Relaxed surfaces of W2TeS3As3Si3 (P-6)

Miller indices refer to the conventional cell with roughly a = 6.5 Å, c = 15.0 Å. A slab's termination, or an adsorbate's site, needn't be the most stable one. Unless it was free, the lattice is the bulk crystal's, which may come from another functional.

A (0001) slab (6 As, 6 S, 6 Si, 2 Te and 4 W atoms), relaxed in r2SCAN+rVV10 with the first 10 atoms held:
24
Lattice="6.4244 0 0 -3.2122 5.5637 0 0 0 26.3286" pbc="T T F"
S 3.22 0.008 10.836
S 1.61 2.771 10.836
S 4.807 2.784 10.836
Te 0 0 11.198
As -1.072 1.858 14.473
As 2.139 3.707 14.473
As -1.067 5.563 14.473
Si 4.287 0 15.539
Si 1.069 1.851 15.539
Si -2.144 3.712 15.539
Te 0 0 7.372
S 3.216 0.009 7.732
S 1.612 2.774 7.732
S 4.809 2.781 7.732
W -0.004 1.905 9.284
W 3.212 1.855 9.284
W -1.56 4.615 9.284
W 1.564 4.607 9.284
Si 4.284 0 17.893
Si 1.071 1.854 17.893
Si -2.142 3.71 17.893
As 2.142 0 18.959
As -1.071 1.855 18.959
As 2.141 3.709 18.959

A (0001) slab (6 As, 6 S, 6 Si, 2 Te and 4 W atoms), relaxed in r2SCAN+rVV10:
24
Lattice="6.4244 0 0 -3.2122 5.5637 0 0 0 27.2504" pbc="T T F"
Si 4.285 0.001 7.719
Si 1.071 1.852 7.719
Si 4.281 3.71 7.719
As 2.143 0 8.745
As -1.071 1.856 8.745
As 2.141 3.708 8.745
Te 0 0 11.707
S 3.22 0.008 12.074
S 1.609 2.771 12.074
S 4.808 2.785 12.074
W -0.01 1.904 13.625
W 3.212 1.855 13.625
W -1.559 4.621 13.625
W 1.569 4.603 13.625
S 3.22 0.008 15.176
S 1.609 2.771 15.176
S 4.808 2.785 15.176
Te 0 0 15.544
As 2.143 0 18.505
As -1.071 1.856 18.505
As 2.141 3.708 18.505
Si 4.285 0.001 19.531
Si 1.071 1.852 19.531
Si 4.281 3.71 19.531

A (10-13) slab (18 As, 18 S, 18 Si, 6 Te and 12 W atoms), relaxed in r2SCAN+rVV10 with the first 26 atoms held:
72
Lattice="6.4244 0 0 3.2122 22.3498 0 0 0 25.9253" pbc="T T F"
Si 4.281 19.582 11.07
As 5.357 2.278 11.155
As 5.357 17.49 11.505
Si 4.281 0.187 11.59
S 1.595 6.777 12.019
S 4.822 6.767 12.027
W 1.653 9.177 11.96
W 4.778 9.169 11.967
Si 7.499 18.2 12.301
As 2.139 0.892 12.39
S 3.22 10.923 12.483
As 8.563 16.104 12.74
Te 6.424 11.158 12.759
Si 4.281 21.147 12.827
Si 4.281 16.817 13.532
Te 3.212 4.457 13.6
As 8.565 21.861 13.619
W 6.424 7.115 13.796
W 3.206 7.152 13.763
S 6.432 4.704 13.865
As 5.353 14.723 13.969
Si 7.499 19.765 14.058
S 1.595 8.841 14.337
S 4.822 8.832 14.346
Si 7.494 15.427 14.77
As 5.357 20.473 14.855
As 5.739 2.818 7.022
S 6.418 13.887 7.084
Si 4.149 1.054 7.29
Si 1.7 1.694 7.523
Te 3.202 15.473 7.686
As 8.497 21.325 7.731
S 4.758 11.051 8.246
S 1.652 11.051 8.252
W 4.591 13.342 8.448
W 8.239 13.343 8.456
Si 4.087 22.212 8.7
As 5.329 20.205 9.035
Si 4.355 2.481 9.057
As 2.113 3.374 9.209
Si 7.463 20.922 9.833
Te 6.424 8.69 9.873
W 6.415 11.397 10.044
W 3.21 11.325 10.123
S 3.216 8.897 10.15
As 8.562 18.846 10.291
Si 1.046 1.501 10.384
S 4.792 13.119 10.698
S 8.038 13.108 10.706
Si 4.262 18.397 15.303
As 2.017 13.352 15.457
S 1.578 2.458 15.628
S 4.824 2.494 15.695
W 1.551 4.932 15.679
W 4.869 4.945 15.664
Si 4.161 14.265 15.93
As 8.552 19.137 16.1
S 6.424 6.698 16.189
Te 3.211 6.915 16.466
Si 7.531 17.007 16.524
Si 3.771 16.18 17.084
W 3.123 2.912 17.35
W 6.49 2.888 17.372
As 5.386 17.844 17.352
As 5.173 12.92 17.596
Si 8.001 13.716 17.79
S 1.582 4.528 18.123
S 4.823 4.466 18.074
As 8.398 15.976 18.545
S 3.028 1.147 18.72
Te 0.434 0.864 18.902
As 3.314 12.625 19.043

A (10-12) slab (18 As, 18 S, 18 Si, 6 Te and 12 W atoms), relaxed in r2SCAN+rVV10 with the first 27 atoms held:
72
Lattice="6.4244 0 0 0 18.5672 0 0 0 28.1515" pbc="T T F"
S 1.61 5.648 11.834
S 4.807 5.656 11.824
As 2.145 1.075 11.874
As 2.141 13.831 12.151
Si 1.068 17.68 12.716
Si 4.281 14.681 12.796
As 5.351 18.53 13.36
W 3.212 6.341 13.498
W 6.418 6.372 13.458
As 5.357 12.718 13.639
S 1.61 8.133 13.695
S 4.807 8.141 13.684
Te 0 3.698 13.836
S 3.22 3.992 14.046
Si 4.281 16.565 14.206
Si 1.075 13.572 14.277
As 2.141 17.422 14.84
As 2.139 11.605 15.125
W 1.653 4.662 15.741
W 4.778 4.656 15.75
Si 1.075 15.456 15.688
Si 4.281 12.462 15.76
S 3.22 6.477 15.907
Te 0 6.762 16.13
S 1.595 2.321 16.278
S 4.822 2.314 16.288
As 5.357 16.308 16.328
S 1.565 9.139 7.37
S 4.836 9.156 7.37
As 5.201 17.301 7.643
As 2.019 1.206 7.723
Si 4.129 0.644 8.532
Si 0.919 17.756 8.571
W 3.199 9.796 8.987
W 6.417 9.73 9.056
S 1.569 11.53 9.17
S 4.836 11.528 9.175
As 2.142 15.838 9.188
Te 3.207 7.107 9.316
S 6.422 7.373 9.59
Si 4.253 16.806 9.814
Si 0.902 1.044 9.887
As 5.198 2.092 10.07
As 5.362 14.847 10.678
Si 4.261 0.166 11.208
W 1.568 8.008 11.289
W 4.852 8.014 11.284
Si 1.049 15.764 11.318
S 0.001 9.818 11.466
Te 3.208 10.145 11.662
As 5.357 10.442 16.456
Si 1.024 11.318 17.232
Si 4.279 14.371 17.17
As 2.139 15.236 17.809
W 0.003 3.034 17.927
W 3.215 2.995 17.932
S 1.642 4.79 18.191
S 4.785 4.787 18.2
As 2.008 9.374 18.31
S 0.016 0.643 18.513
Si 4.133 10.431 18.467
Si 1.029 13.236 18.643
As 5.359 14.199 19.303
Te 3.238 17.793 19.748
W 1.936 1.58 19.782
W 4.513 1.59 19.78
Si 0.914 10.834 19.826
Si 4.133 12.256 19.825
S 0.014 3.053 20.384
As 5.233 10.229 20.638
As 2.001 12.701 20.787
Te 3.226 2.254 22.017

A (10-11) slab (18 As, 18 S, 18 Si, 6 Te and 12 W atoms), relaxed in r2SCAN+rVV10 with the first 28 atoms held:
72
Lattice="6.4244 0 0 3.2122 15.8706 0 0 0 30.2527" pbc="T T F"
Te 3.212 10.177 12.462
S 6.432 10.519 12.581
Si 4.281 5.462 12.674
As 2.139 6.459 13.053
As 5.353 1.61 13.212
Si 1.069 2.606 13.592
S 6.432 13.426 13.669
Te 3.212 13.762 13.804
W 4.865 11.638 14.02
W 7.99 11.634 14.03
Si 1.069 4.81 14.417
As 5.353 5.811 14.784
As 2.145 0.958 14.952
S 4.807 9.542 15.192
S 8.034 9.537 15.204
Si 4.287 1.958 15.325
Si 4.287 4.161 16.15
S 4.807 12.449 16.28
S 8.034 12.445 16.292
As 2.145 5.159 16.525
W 3.212 10.669 16.606
W 6.418 10.687 16.559
As 5.351 0.308 16.691
Si 1.068 1.308 17.059
Te 6.424 8.227 17.672
S 3.22 8.568 17.791
Si 1.068 3.512 17.884
As 5.351 4.509 18.263
Te 6.434 14.462 6.954
As 5.208 6.198 7.333
S 3.224 12.485 7.421
As 1.983 3.778 7.926
Si 7.318 5.854 8.254
S 3.236 15.371 8.525
Si 4.119 4.485 8.707
W 4.77 13.606 8.806
W 8.106 13.616 8.8
As 1.975 7.648 9.361
Si 4.12 6.626 9.482
As 5.34 2.772 9.777
S 4.844 11.511 9.938
S 8.011 11.522 9.929
Si 1.034 3.857 10.141
Si 7.458 6.085 10.947
S 4.842 14.41 11.037
S 8.011 14.422 11.028
W 3.212 12.638 11.346
As 5.368 7.17 11.411
W 6.43 12.631 11.368
As 2.148 2.206 11.505
Si 4.268 3.24 11.863
As 5.364 15.447 18.309
Si 4.251 0.63 18.802
S 3.235 11.436 18.907
Te 6.395 11.752 19.052
W 4.767 9.616 19.306
W 8.092 9.655 19.254
Si 4.26 2.844 19.618
As 2.151 3.931 19.982
Si 0.925 0.093 20.256
S 1.641 7.492 20.31
As 8.421 14.935 20.377
S 4.81 7.5 20.575
Si 0.92 2.225 21.052
Si 4.12 0.852 21.492
S 8.067 10.504 21.514
W 6.594 8.669 21.727
S 4.812 10.311 21.674
As 5.209 2.93 21.831
W 3.064 8.648 21.777
As 2.012 0.502 22.412
Te 1.576 7.765 23.828
